Relaxed structures from a DFT study of CF3COOH adsorbed on bare TiN(100)

They can include metastable forms and reference structures, such as a clean host or a free molecule. Learned potentials proposed many of the starting structures, and made any amorphous part.

A slab (C2F3HN52O2Ti52), relaxed in r2SCAN+rVV10 with the first 52 atoms held:
112
Lattice="10.77 0 0 0 10.77 0 0 0 27" pbc="T T F"
N 0 0 5
Ti 2.071 0.414 5
N 4.142 0.828 5
Ti 6.213 1.243 5
N 8.285 1.657 5
Ti 10.356 2.071 5
N 1.657 2.485 5
Ti 3.728 2.9 5
N 5.799 3.314 5
Ti 7.87 3.728 5
N 9.941 4.142 5
Ti 1.243 4.557 5
N 3.314 4.971 5
Ti 5.385 5.385 5
N 7.456 5.799 5
Ti 9.527 6.213 5
N 0.828 6.628 5
Ti 2.9 7.042 5
N 4.971 7.456 5
Ti 7.042 7.87 5
N 9.113 8.285 5
Ti 0.414 8.699 5
N 2.485 9.113 5
Ti 4.557 9.527 5
N 6.628 9.941 5
Ti 8.699 10.356 5
Ti 0 0 7.112
N 2.071 0.414 7.112
Ti 4.142 0.828 7.112
N 6.213 1.243 7.112
Ti 8.285 1.657 7.112
N 10.356 2.071 7.112
Ti 1.657 2.485 7.112
N 3.728 2.9 7.112
Ti 5.799 3.314 7.112
N 7.87 3.728 7.112
Ti 9.941 4.142 7.112
N 1.243 4.557 7.112
Ti 3.314 4.971 7.112
N 5.385 5.385 7.112
Ti 7.456 5.799 7.112
N 9.527 6.213 7.112
Ti 0.828 6.628 7.112
N 2.9 7.042 7.112
Ti 4.971 7.456 7.112
N 7.042 7.87 7.112
Ti 9.113 8.285 7.112
N 0.414 8.699 7.112
Ti 2.485 9.113 7.112
N 4.557 9.527 7.112
Ti 6.628 9.941 7.112
N 8.699 10.356 7.112
Ti 2.072 0.413 9.226
N 4.143 0.827 9.239
Ti 6.214 1.243 9.226
N 8.287 1.654 9.24
Ti 10.356 2.069 9.218
N 1.654 2.491 9.243
Ti 3.726 2.901 9.229
N 5.797 3.316 9.241
Ti 7.864 3.733 9.228
N 9.94 4.143 9.236
Ti 1.239 4.582 9.224
N 3.31 4.973 9.245
Ti 5.379 5.386 9.228
Ti 9.543 6.234 9.207
Ti 2.872 7.036 9.225
N 4.969 7.456 9.246
Ti 7.064 7.869 9.227
N 9.116 8.283 9.242
Ti 0.401 8.674 9.21
N 2.485 9.113 9.239
Ti 4.566 9.527 9.222
N 6.632 9.94 9.245
Ti 8.704 10.34 9.221
N 0.001 10.766 9.249
N 7.457 5.8 9.25
N 0.829 6.627 9.276
Ti 0.001 0.002 11.248
Ti 4.143 0.826 11.233
Ti 8.29 1.656 11.231
Ti 1.653 2.477 11.232
Ti 5.801 3.318 11.236
Ti 9.936 4.135 11.221
Ti 3.304 4.98 11.24
N 9.507 6.178 11.231
Ti 4.98 7.458 11.233
Ti 2.486 9.115 11.224
Ti 6.635 9.936 11.241
Ti 7.459 5.8 11.26
N 0.438 8.732 11.251
N 2.075 0.415 11.38
N 6.215 1.243 11.379
N 10.356 2.07 11.377
N 3.726 2.9 11.38
N 7.87 3.724 11.376
N 1.236 4.561 11.378
N 5.38 5.385 11.381
N 2.89 7.046 11.38
N 7.046 7.869 11.378
Ti 9.117 8.29 11.373
N 4.562 9.527 11.377
N 8.702 10.354 11.372
Ti 0.804 6.634 11.545
O 0.242 6.96 13.311
C 9.905 7.818 13.433
F 8.326 6.021 13.791
O 10.304 9.035 14.057
C 8.882 7.162 14.347
F 7.845 7.979 14.6
H 0.063 8.804 14.835
F 9.37 6.767 15.541

A slab (C2F3HN52O2Ti52), relaxed in r2SCAN+rVV10 with the first 52 atoms held:
112
Lattice="10.77 0 0 0 10.77 0 0 0 27" pbc="T T F"
N 0 0 5
Ti 2.071 0.414 5
N 4.142 0.828 5
Ti 6.213 1.243 5
N 8.285 1.657 5
Ti 10.356 2.071 5
N 1.657 2.485 5
Ti 3.728 2.9 5
N 5.799 3.314 5
Ti 7.87 3.728 5
N 9.941 4.142 5
Ti 1.243 4.557 5
N 3.314 4.971 5
Ti 5.385 5.385 5
N 7.456 5.799 5
Ti 9.527 6.213 5
N 0.828 6.628 5
Ti 2.9 7.042 5
N 4.971 7.456 5
Ti 7.042 7.87 5
N 9.113 8.285 5
Ti 0.414 8.699 5
N 2.485 9.113 5
Ti 4.557 9.527 5
N 6.628 9.941 5
Ti 8.699 10.356 5
Ti 0 0 7.112
N 2.071 0.414 7.112
Ti 4.142 0.828 7.112
N 6.213 1.243 7.112
Ti 8.285 1.657 7.112
N 10.356 2.071 7.112
Ti 1.657 2.485 7.112
N 3.728 2.9 7.112
Ti 5.799 3.314 7.112
N 7.87 3.728 7.112
Ti 9.941 4.142 7.112
N 1.243 4.557 7.112
Ti 3.314 4.971 7.112
N 5.385 5.385 7.112
Ti 7.456 5.799 7.112
N 9.527 6.213 7.112
Ti 0.828 6.628 7.112
N 2.9 7.042 7.112
Ti 4.971 7.456 7.112
N 7.042 7.87 7.112
Ti 9.113 8.285 7.112
N 0.414 8.699 7.112
Ti 2.485 9.113 7.112
N 4.557 9.527 7.112
Ti 6.628 9.941 7.112
N 8.699 10.356 7.112
N 10.768 0 9.233
Ti 2.076 0.42 9.211
N 4.145 0.825 9.238
Ti 6.214 1.223 9.226
N 8.287 1.656 9.233
Ti 10.366 2.071 9.211
N 1.658 2.484 9.233
Ti 3.721 2.895 9.214
N 5.799 3.307 9.233
Ti 7.873 3.733 9.217
N 9.941 4.146 9.233
Ti 1.241 4.549 9.214
N 3.313 4.969 9.233
Ti 5.383 5.39 9.223
N 7.453 5.801 9.234
Ti 9.518 6.231 9.232
N 0.826 6.628 9.239
Ti 2.899 7.041 9.221
N 4.97 7.457 9.235
Ti 7.048 7.878 9.214
Ti 0.393 8.699 9.225
N 2.483 9.114 9.234
Ti 4.58 9.529 9.233
Ti 8.688 10.335 9.222
N 9.11 8.283 9.264
N 6.631 9.939 9.263
Ti 0.006 0.021 11.22
Ti 4.131 0.82 11.232
Ti 8.298 1.687 11.22
Ti 1.658 2.485 11.227
Ti 5.791 3.288 11.223
Ti 9.956 4.143 11.224
Ti 3.314 4.955 11.225
Ti 7.466 5.688 11.212
Ti 0.845 6.621 11.232
Ti 4.858 7.445 11.213
Ti 2.46 9.121 11.223
Ti 9.214 8.306 11.337
Ti 6.63 10.046 11.337
N 8.722 10.387 11.3
N 2.075 0.422 11.373
N 6.211 1.255 11.386
N 10.367 2.075 11.372
N 3.722 2.898 11.375
N 7.876 3.717 11.39
N 1.243 4.549 11.375
N 5.379 5.38 11.379
N 9.524 6.204 11.377
N 2.885 7.033 11.39
N 7.012 7.827 11.435
N 0.426 8.709 11.386
N 4.549 9.522 11.378
H 7.026 7.84 12.457
O 8.89 8.593 13.457
O 7.012 9.857 13.461
C 8.039 9.355 13.973
F 9.191 0.065 15.383
C 8.343 9.783 15.426
F 8.932 8.81 16.124
F 7.248 10.168 16.082

A slab (C2F3HN52O2Ti52), relaxed in r2SCAN+rVV10 with the first 52 atoms held:
112
Lattice="10.77 0 0 0 10.77 0 0 0 27" pbc="T T F"
N 0 0 5
Ti 2.071 0.414 5
N 4.142 0.828 5
Ti 6.213 1.243 5
N 8.285 1.657 5
Ti 10.356 2.071 5
N 1.657 2.485 5
Ti 3.728 2.9 5
N 5.799 3.314 5
Ti 7.87 3.728 5
N 9.941 4.142 5
Ti 1.243 4.557 5
N 3.314 4.971 5
Ti 5.385 5.385 5
N 7.456 5.799 5
Ti 9.527 6.213 5
N 0.828 6.628 5
Ti 2.9 7.042 5
N 4.971 7.456 5
Ti 7.042 7.87 5
N 9.113 8.285 5
Ti 0.414 8.699 5
N 2.485 9.113 5
Ti 4.557 9.527 5
N 6.628 9.941 5
Ti 8.699 10.356 5
Ti 0 0 7.112
N 2.071 0.414 7.112
Ti 4.142 0.828 7.112
N 6.213 1.243 7.112
Ti 8.285 1.657 7.112
N 10.356 2.071 7.112
Ti 1.657 2.485 7.112
N 3.728 2.9 7.112
Ti 5.799 3.314 7.112
N 7.87 3.728 7.112
Ti 9.941 4.142 7.112
N 1.243 4.557 7.112
Ti 3.314 4.971 7.112
N 5.385 5.385 7.112
Ti 7.456 5.799 7.112
N 9.527 6.213 7.112
Ti 0.828 6.628 7.112
N 2.9 7.042 7.112
Ti 4.971 7.456 7.112
N 7.042 7.87 7.112
Ti 9.113 8.285 7.112
N 0.414 8.699 7.112
Ti 2.485 9.113 7.112
N 4.557 9.527 7.112
Ti 6.628 9.941 7.112
N 8.699 10.356 7.112
N 0 0.007 9.233
Ti 2.078 0.418 9.214
N 4.141 0.829 9.233
Ti 6.203 1.243 9.211
N 8.282 1.658 9.233
Ti 10.355 2.091 9.226
N 1.654 2.489 9.238
Ti 3.723 2.893 9.211
N 5.801 3.314 9.233
Ti 7.881 3.749 9.222
Ti 1.219 4.554 9.233
N 3.316 4.97 9.234
Ti 5.406 5.385 9.225
Ti 9.521 6.205 9.214
N 0.829 6.627 9.235
Ti 2.901 7.043 9.221
N 4.973 7.456 9.239
Ti 7.052 7.853 9.232
N 9.116 8.283 9.234
Ti 0.416 8.694 9.223
N 2.487 9.115 9.233
Ti 4.558 9.535 9.215
N 6.628 9.938 9.233
Ti 8.696 10.35 9.217
N 9.938 4.145 9.263
N 7.459 5.801 9.263
Ti 0.009 0.026 11.223
Ti 4.141 0.829 11.227
Ti 8.271 1.627 11.22
Ti 1.668 2.494 11.232
Ti 5.793 3.293 11.22
Ti 3.339 4.963 11.223
Ti 0.941 6.639 11.213
Ti 4.955 7.463 11.233
Ti 9.103 8.396 11.212
Ti 2.485 9.129 11.225
Ti 6.613 9.941 11.224
N 7.847 3.696 11.3
Ti 9.938 4.038 11.337
Ti 7.355 5.777 11.338
N 2.077 0.416 11.375
N 6.202 1.239 11.372
N 10.358 2.059 11.386
N 3.724 2.892 11.373
N 1.25 4.562 11.378
N 5.373 5.375 11.387
N 9.557 6.257 11.435
N 2.914 7.05 11.39
N 7.045 7.88 11.377
N 0.42 8.704 11.379
N 4.556 9.535 11.375
N 8.693 10.366 11.39
H 9.548 6.247 12.457
O 9.56 4.23 13.459
O 7.681 5.493 13.456
C 8.538 4.74 13.975
F 7.415 3.277 15.428
C 8.255 4.337 15.44
F 9.36 3.975 16.091
F 7.665 5.318 16.125

A slab (C2F3HN52O2Ti52), relaxed in r2SCAN+rVV10 with the first 52 atoms held:
112
Lattice="10.77 0 0 0 10.77 0 0 0 27" pbc="T T F"
N 0 0 5
Ti 2.071 0.414 5
N 4.142 0.828 5
Ti 6.213 1.243 5
N 8.285 1.657 5
Ti 10.356 2.071 5
N 1.657 2.485 5
Ti 3.728 2.9 5
N 5.799 3.314 5
Ti 7.87 3.728 5
N 9.941 4.142 5
Ti 1.243 4.557 5
N 3.314 4.971 5
Ti 5.385 5.385 5
N 7.456 5.799 5
Ti 9.527 6.213 5
N 0.828 6.628 5
Ti 2.9 7.042 5
N 4.971 7.456 5
Ti 7.042 7.87 5
N 9.113 8.285 5
Ti 0.414 8.699 5
N 2.485 9.113 5
Ti 4.557 9.527 5
N 6.628 9.941 5
Ti 8.699 10.356 5
Ti 0 0 7.112
N 2.071 0.414 7.112
Ti 4.142 0.828 7.112
N 6.213 1.243 7.112
Ti 8.285 1.657 7.112
N 10.356 2.071 7.112
Ti 1.657 2.485 7.112
N 3.728 2.9 7.112
Ti 5.799 3.314 7.112
N 7.87 3.728 7.112
Ti 9.941 4.142 7.112
N 1.243 4.557 7.112
Ti 3.314 4.971 7.112
N 5.385 5.385 7.112
Ti 7.456 5.799 7.112
N 9.527 6.213 7.112
Ti 0.828 6.628 7.112
N 2.9 7.042 7.112
Ti 4.971 7.456 7.112
N 7.042 7.87 7.112
Ti 9.113 8.285 7.112
N 0.414 8.699 7.112
Ti 2.485 9.113 7.112
N 4.557 9.527 7.112
Ti 6.628 9.941 7.112
N 8.699 10.356 7.112
N 0.001 0.001 9.235
Ti 2.073 0.39 9.233
N 4.139 0.826 9.238
Ti 6.209 1.25 9.214
N 8.283 1.658 9.233
Ti 10.354 2.072 9.221
N 1.658 2.488 9.234
Ti 3.734 2.895 9.211
N 5.798 3.313 9.233
Ti 7.863 3.729 9.215
N 9.942 4.144 9.239
Ti 1.243 4.578 9.225
N 3.314 4.973 9.233
Ti 5.385 5.374 9.211
N 7.46 5.8 9.233
Ti 9.545 6.223 9.232
Ti 2.878 7.053 9.222
N 4.969 7.454 9.233
Ti 7.047 7.868 9.217
N 9.115 8.288 9.234
Ti 0.422 8.693 9.214
Ti 4.537 9.527 9.226
N 6.621 9.942 9.233
Ti 8.703 10.358 9.223
N 0.827 6.631 9.264
N 2.482 9.109 9.263
Ti 10.759 0.113 11.213
Ti 4.133 0.839 11.232
Ti 8.268 1.657 11.225
Ti 1.665 2.511 11.223
Ti 5.798 3.313 11.227
Ti 9.935 4.126 11.232
Ti 3.334 4.965 11.22
Ti 7.457 5.785 11.224
Ti 5 7.443 11.219
Ti 9.001 8.274 11.212
Ti 6.601 9.95 11.223
Ti 0.852 6.527 11.339
N 2.931 7.019 11.301
Ti 2.589 9.109 11.338
N 2.066 0.422 11.378
N 6.212 1.249 11.375
N 10.347 2.086 11.39
N 3.736 2.896 11.373
N 7.863 3.728 11.375
N 1.253 4.545 11.387
N 5.389 5.374 11.372
N 9.518 6.217 11.377
N 7.031 7.865 11.39
N 0.372 8.729 11.434
N 4.569 9.53 11.386
N 8.694 10.362 11.379
H 0.371 8.717 12.456
O 1.127 6.858 13.455
O 2.398 8.732 13.462
C 1.874 7.719 13.979
C 2.189 7.459 15.47
F 2.899 6.32 15.581
F 2.9 8.441 16.022
F 1.06 7.31 16.178

A slab (C2F3HN52O2Ti52), relaxed in rev-vdW-DF2 with the first 52 atoms held:
112
Lattice="10.7851 0 0 0 10.7851 0 0 0 27.0378" pbc="T T F"
N 0 0 5.007
Ti 2.074 0.415 5.007
N 4.148 0.829 5.007
Ti 6.222 1.245 5.007
N 8.297 1.659 5.007
Ti 10.37 2.074 5.007
N 1.659 2.489 5.007
Ti 3.733 2.904 5.007
N 5.807 3.319 5.007
Ti 7.881 3.733 5.007
N 9.955 4.148 5.007
Ti 1.245 4.563 5.007
N 3.319 4.978 5.007
Ti 5.393 5.393 5.007
N 7.466 5.807 5.007
Ti 9.54 6.222 5.007
N 0.829 6.637 5.007
Ti 2.904 7.052 5.007
N 4.978 7.466 5.007
Ti 7.052 7.881 5.007
N 9.126 8.297 5.007
Ti 0.415 8.711 5.007
N 2.489 9.126 5.007
Ti 4.563 9.54 5.007
N 6.637 9.955 5.007
Ti 8.711 10.37 5.007
Ti 0 0 7.122
N 2.074 0.415 7.122
Ti 4.148 0.829 7.122
N 6.222 1.245 7.122
Ti 8.297 1.659 7.122
N 10.37 2.074 7.122
Ti 1.659 2.489 7.122
N 3.733 2.904 7.122
Ti 5.807 3.319 7.122
N 7.881 3.733 7.122
Ti 9.955 4.148 7.122
N 1.245 4.563 7.122
Ti 3.319 4.978 7.122
N 5.393 5.393 7.122
Ti 7.466 5.807 7.122
N 9.54 6.222 7.122
Ti 0.829 6.637 7.122
N 2.904 7.052 7.122
Ti 4.978 7.466 7.122
N 7.052 7.881 7.122
Ti 9.126 8.297 7.122
N 0.415 8.711 7.122
Ti 2.489 9.126 7.122
N 4.563 9.54 7.122
Ti 6.637 9.955 7.122
N 8.711 10.37 7.122
Ti 2.071 0.433 9.232
N 4.145 0.835 9.246
Ti 6.221 1.238 9.219
N 8.3 1.661 9.247
Ti 10.383 2.09 9.239
Ti 3.711 2.92 9.243
Ti 7.896 3.734 9.235
Ti 1.252 4.562 9.183
Ti 5.375 5.393 9.226
N 7.464 5.807 9.245
Ti 9.557 6.216 9.236
Ti 2.901 7.024 9.237
N 4.976 7.467 9.247
Ti 7.052 7.889 9.22
N 9.126 8.293 9.244
Ti 0.413 8.694 9.235
N 2.488 9.126 9.248
Ti 4.571 9.539 9.218
N 6.637 9.956 9.244
Ti 8.703 10.371 9.22
N 10.784 10.78 9.249
N 1.655 2.497 9.261
N 5.81 3.319 9.252
N 9.965 4.151 9.258
N 3.313 4.975 9.288
N 0.835 6.629 9.257
Ti 4.167 0.826 11.231
Ti 8.3 1.647 11.236
Ti 5.833 3.303 11.24
Ti 7.446 5.816 11.232
Ti 4.976 7.493 11.238
Ti 9.108 8.294 11.233
Ti 2.496 9.148 11.234
Ti 6.638 9.957 11.239
Ti 10.772 10.758 11.24
Ti 1.652 2.363 11.306
Ti 9.863 4.145 11.271
Ti 0.81 6.732 11.268
N 2.079 0.401 11.411
N 6.223 1.237 11.389
N 10.353 2.061 11.371
N 3.752 2.887 11.352
N 7.877 3.73 11.403
Ti 3.456 5.012 11.382
N 5.41 5.401 11.411
N 9.528 6.233 11.363
N 2.907 7.075 11.358
N 7.052 7.891 11.385
N 0.408 8.715 11.402
N 4.571 9.542 11.387
N 8.703 10.368 11.388
N 1.198 4.565 11.703
C 1.641 4.428 13.089
O 2.864 4.883 13.331
O 1.572 2.937 13.424
F 10.123 4.541 13.813
F 0.515 6.408 13.788
H 2.408 2.79 13.911
C 0.594 5.056 14.046
F 0.857 4.908 15.342

A slab (C2F3HN52O2Ti52), relaxed in vdW-DF2 with the first 52 atoms held:
112
Lattice="11.0371 0 0 0 11.0371 0 0 0 27.6696" pbc="T T F"
N 0 0 5.124
Ti 2.122 0.424 5.124
N 4.245 0.849 5.124
Ti 6.367 1.274 5.124
N 8.491 1.698 5.124
Ti 10.613 2.122 5.124
N 1.698 2.547 5.124
Ti 3.821 2.972 5.124
N 5.943 3.396 5.124
Ti 8.065 3.821 5.124
N 10.188 4.245 5.124
Ti 1.274 4.67 5.124
N 3.396 5.094 5.124
Ti 5.519 5.519 5.124
N 7.641 5.943 5.124
Ti 9.763 6.367 5.124
N 0.849 6.792 5.124
Ti 2.972 7.217 5.124
N 5.094 7.641 5.124
Ti 7.217 8.065 5.124
N 9.339 8.491 5.124
Ti 0.424 8.915 5.124
N 2.547 9.339 5.124
Ti 4.67 9.763 5.124
N 6.792 10.188 5.124
Ti 8.915 10.613 5.124
Ti 0 0 7.288
N 2.122 0.424 7.288
Ti 4.245 0.849 7.288
N 6.367 1.274 7.288
Ti 8.491 1.698 7.288
N 10.613 2.122 7.288
Ti 1.698 2.547 7.288
N 3.821 2.972 7.288
Ti 5.943 3.396 7.288
N 8.065 3.821 7.288
Ti 10.188 4.245 7.288
N 1.274 4.67 7.288
Ti 3.396 5.094 7.288
N 5.519 5.519 7.288
Ti 7.641 5.943 7.288
N 9.763 6.367 7.288
Ti 0.849 6.792 7.288
N 2.972 7.217 7.288
Ti 5.094 7.641 7.288
N 7.217 8.065 7.288
Ti 9.339 8.491 7.288
N 0.424 8.915 7.288
Ti 2.547 9.339 7.288
N 4.67 9.763 7.288
Ti 6.792 10.188 7.288
N 8.915 10.613 7.288
Ti 2.118 0.468 9.426
Ti 6.362 1.264 9.431
Ti 8.087 3.817 9.449
Ti 5.508 5.518 9.427
Ti 7.22 8.077 9.435
Ti 0.419 8.915 9.42
Ti 4.68 9.766 9.433
Ti 8.9 10.612 9.435
N 11.034 0 9.47
N 4.242 0.859 9.469
N 8.497 1.698 9.475
Ti 10.653 2.145 9.458
N 1.692 2.555 9.521
Ti 3.762 2.994 9.466
N 5.944 3.392 9.479
N 10.191 4.247 9.482
Ti 1.274 4.662 9.502
N 3.397 5.091 9.546
N 7.639 5.943 9.473
Ti 9.787 6.36 9.459
N 0.851 6.785 9.488
Ti 2.956 7.175 9.454
N 5.09 7.64 9.468
N 9.339 8.488 9.47
N 2.546 9.348 9.47
N 6.79 10.189 9.464
Ti 4.273 0.848 11.496
Ti 8.483 1.667 11.502
Ti 6 3.362 11.504
Ti 10.067 4.214 11.548
Ti 7.618 5.964 11.5
Ti 5.081 7.694 11.495
Ti 9.317 8.49 11.506
Ti 2.559 9.367 11.484
Ti 6.793 10.187 11.506
Ti 11.011 11.005 11.496
N 2.125 0.396 11.601
N 6.37 1.262 11.64
N 10.601 2.09 11.615
N 3.847 2.96 11.605
N 9.736 6.389 11.613
Ti 0.835 6.909 11.59
N 2.994 7.279 11.552
N 7.218 8.073 11.64
N 0.416 8.924 11.647
N 4.676 9.766 11.64
N 8.905 10.607 11.639
N 8.043 3.805 11.659
Ti 3.596 5.072 11.722
N 5.535 5.52 11.669
N 1.144 4.657 11.816
Ti 1.686 2.363 11.909
C 1.415 5.34 13.07
O 2.741 5.237 13.481
O 1.811 2.359 13.764
F 10.318 4.402 13.849
C 0.445 5.174 14.242
H 2.316 3.004 14.285
F 10.949 6.374 14.675
F 0.931 4.569 15.351

A slab (C2F3HN52O2Ti52), relaxed in rev-vdW-DF2 with the first 52 atoms held:
112
Lattice="10.7851 0 0 0 10.7851 0 0 0 27.0378" pbc="T T F"
N 0 0 5.007
Ti 2.074 0.415 5.007
N 4.148 0.829 5.007
Ti 6.222 1.245 5.007
N 8.297 1.659 5.007
Ti 10.37 2.074 5.007
N 1.659 2.489 5.007
Ti 3.733 2.904 5.007
N 5.807 3.319 5.007
Ti 7.881 3.733 5.007
N 9.955 4.148 5.007
Ti 1.245 4.563 5.007
N 3.319 4.978 5.007
Ti 5.393 5.393 5.007
N 7.466 5.807 5.007
Ti 9.54 6.222 5.007
N 0.829 6.637 5.007
Ti 2.904 7.052 5.007
N 4.978 7.466 5.007
Ti 7.052 7.881 5.007
N 9.126 8.297 5.007
Ti 0.415 8.711 5.007
N 2.489 9.126 5.007
Ti 4.563 9.54 5.007
N 6.637 9.955 5.007
Ti 8.711 10.37 5.007
Ti 0 0 7.122
N 2.074 0.415 7.122
Ti 4.148 0.829 7.122
N 6.222 1.245 7.122
Ti 8.297 1.659 7.122
N 10.37 2.074 7.122
Ti 1.659 2.489 7.122
N 3.733 2.904 7.122
Ti 5.807 3.319 7.122
N 7.881 3.733 7.122
Ti 9.955 4.148 7.122
N 1.245 4.563 7.122
Ti 3.319 4.978 7.122
N 5.393 5.393 7.122
Ti 7.466 5.807 7.122
N 9.54 6.222 7.122
Ti 0.829 6.637 7.122
N 2.904 7.052 7.122
Ti 4.978 7.466 7.122
N 7.052 7.881 7.122
Ti 9.126 8.297 7.122
N 0.415 8.711 7.122
Ti 2.489 9.126 7.122
N 4.563 9.54 7.122
Ti 6.637 9.955 7.122
N 8.711 10.37 7.122
N 0 0.007 9.246
Ti 2.08 0.419 9.224
N 4.147 0.83 9.246
Ti 6.212 1.244 9.22
N 8.293 1.66 9.246
Ti 10.369 2.094 9.236
Ti 3.729 2.898 9.22
N 5.809 3.318 9.246
Ti 7.893 3.754 9.232
Ti 1.221 4.56 9.241
N 3.321 4.977 9.248
Ti 5.413 5.393 9.234
Ti 9.535 6.214 9.228
N 0.831 6.636 9.248
Ti 2.906 7.053 9.228
Ti 7.061 7.863 9.241
N 9.129 8.295 9.248
Ti 0.417 8.707 9.231
N 2.49 9.127 9.247
Ti 4.564 9.547 9.224
N 6.637 9.951 9.247
Ti 8.709 10.366 9.225
N 1.657 2.492 9.251
N 9.951 4.151 9.273
N 7.47 5.808 9.274
N 4.98 7.466 9.252
Ti 0.009 0.024 11.238
Ti 4.147 0.83 11.242
Ti 8.282 1.631 11.233
Ti 1.67 2.496 11.246
Ti 5.8 3.297 11.233
Ti 3.341 4.969 11.237
Ti 0.94 6.65 11.227
Ti 4.963 7.474 11.247
Ti 9.115 8.406 11.227
Ti 2.489 9.142 11.24
Ti 6.622 9.954 11.239
N 7.858 3.701 11.316
Ti 9.952 4.047 11.349
Ti 7.369 5.783 11.35
N 2.079 0.416 11.39
N 6.211 1.24 11.386
N 10.372 2.061 11.399
N 3.729 2.896 11.387
N 1.252 4.568 11.392
N 5.38 5.382 11.399
N 2.919 7.06 11.403
N 7.055 7.891 11.391
N 0.421 8.716 11.393
N 4.563 9.547 11.389
N 8.706 10.381 11.403
N 9.569 6.264 11.455
H 9.565 6.261 12.486
O 9.574 4.226 13.482
O 7.682 5.496 13.48
C 8.546 4.74 14.004
F 7.448 3.244 15.468
C 8.266 4.336 15.477
F 9.388 4.005 16.14
F 7.643 5.312 16.162

A slab (C2F3HN52O2Ti52), relaxed in vdW-DF2 with the first 52 atoms held:
112
Lattice="11.0371 0 0 0 11.0371 0 0 0 27.6696" pbc="T T F"
N 0 0 5.124
Ti 2.122 0.424 5.124
N 4.245 0.849 5.124
Ti 6.367 1.274 5.124
N 8.491 1.698 5.124
Ti 10.613 2.122 5.124
N 1.698 2.547 5.124
Ti 3.821 2.972 5.124
N 5.943 3.396 5.124
Ti 8.065 3.821 5.124
N 10.188 4.245 5.124
Ti 1.274 4.67 5.124
N 3.396 5.094 5.124
Ti 5.519 5.519 5.124
N 7.641 5.943 5.124
Ti 9.763 6.367 5.124
N 0.849 6.792 5.124
Ti 2.972 7.217 5.124
N 5.094 7.641 5.124
Ti 7.217 8.065 5.124
N 9.339 8.491 5.124
Ti 0.424 8.915 5.124
N 2.547 9.339 5.124
Ti 4.67 9.763 5.124
N 6.792 10.188 5.124
Ti 8.915 10.613 5.124
Ti 0 0 7.288
N 2.122 0.424 7.288
Ti 4.245 0.849 7.288
N 6.367 1.274 7.288
Ti 8.491 1.698 7.288
N 10.613 2.122 7.288
Ti 1.698 2.547 7.288
N 3.821 2.972 7.288
Ti 5.943 3.396 7.288
N 8.065 3.821 7.288
Ti 10.188 4.245 7.288
N 1.274 4.67 7.288
Ti 3.396 5.094 7.288
N 5.519 5.519 7.288
Ti 7.641 5.943 7.288
N 9.763 6.367 7.288
Ti 0.849 6.792 7.288
N 2.972 7.217 7.288
Ti 5.094 7.641 7.288
N 7.217 8.065 7.288
Ti 9.339 8.491 7.288
N 0.424 8.915 7.288
Ti 2.547 9.339 7.288
N 4.67 9.763 7.288
Ti 6.792 10.188 7.288
N 8.915 10.613 7.288
Ti 2.129 0.43 9.439
Ti 6.356 1.272 9.433
Ti 3.815 2.966 9.434
Ti 9.755 6.357 9.442
Ti 2.977 7.217 9.443
Ti 4.669 9.771 9.438
Ti 8.912 10.609 9.438
N 0 0.008 9.472
N 4.244 0.85 9.471
N 8.487 1.698 9.472
Ti 10.611 2.146 9.452
N 1.695 2.551 9.477
N 5.945 3.395 9.471
Ti 8.083 3.849 9.459
N 10.185 4.248 9.505
Ti 1.241 4.666 9.464
N 3.4 5.093 9.475
Ti 5.545 5.52 9.451
N 7.645 5.945 9.507
N 0.851 6.791 9.477
N 5.096 7.641 9.478
Ti 7.227 8.04 9.464
N 9.343 8.489 9.476
Ti 0.427 8.909 9.451
N 2.548 9.341 9.472
N 6.792 10.183 9.473
Ti 0.015 0.036 11.506
Ti 4.244 0.849 11.51
Ti 8.468 1.657 11.5
Ti 1.719 2.56 11.516
Ti 5.938 3.364 11.499
Ti 3.431 5.08 11.505
Ti 0.979 6.8 11.497
Ti 5.068 7.655 11.516
Ti 9.333 8.619 11.496
Ti 2.543 9.364 11.508
Ti 6.769 10.183 11.507
N 2.129 0.426 11.644
N 6.355 1.268 11.64
N 3.817 2.963 11.642
N 8.039 3.781 11.567
Ti 10.18 4.12 11.64
N 1.284 4.674 11.648
Ti 7.519 5.924 11.64
N 7.218 8.076 11.649
N 0.433 8.924 11.646
N 4.669 9.771 11.644
N 10.615 2.112 11.66
N 5.508 5.508 11.66
N 9.799 6.418 11.719
N 2.985 7.226 11.66
N 8.909 10.622 11.659
H 9.805 6.433 12.742
O 9.774 4.335 13.802
O 7.875 5.612 13.799
C 8.747 4.86 14.328
F 7.657 3.362 15.837
C 8.479 4.474 15.818
F 9.62 4.155 16.491
F 7.847 5.466 16.507
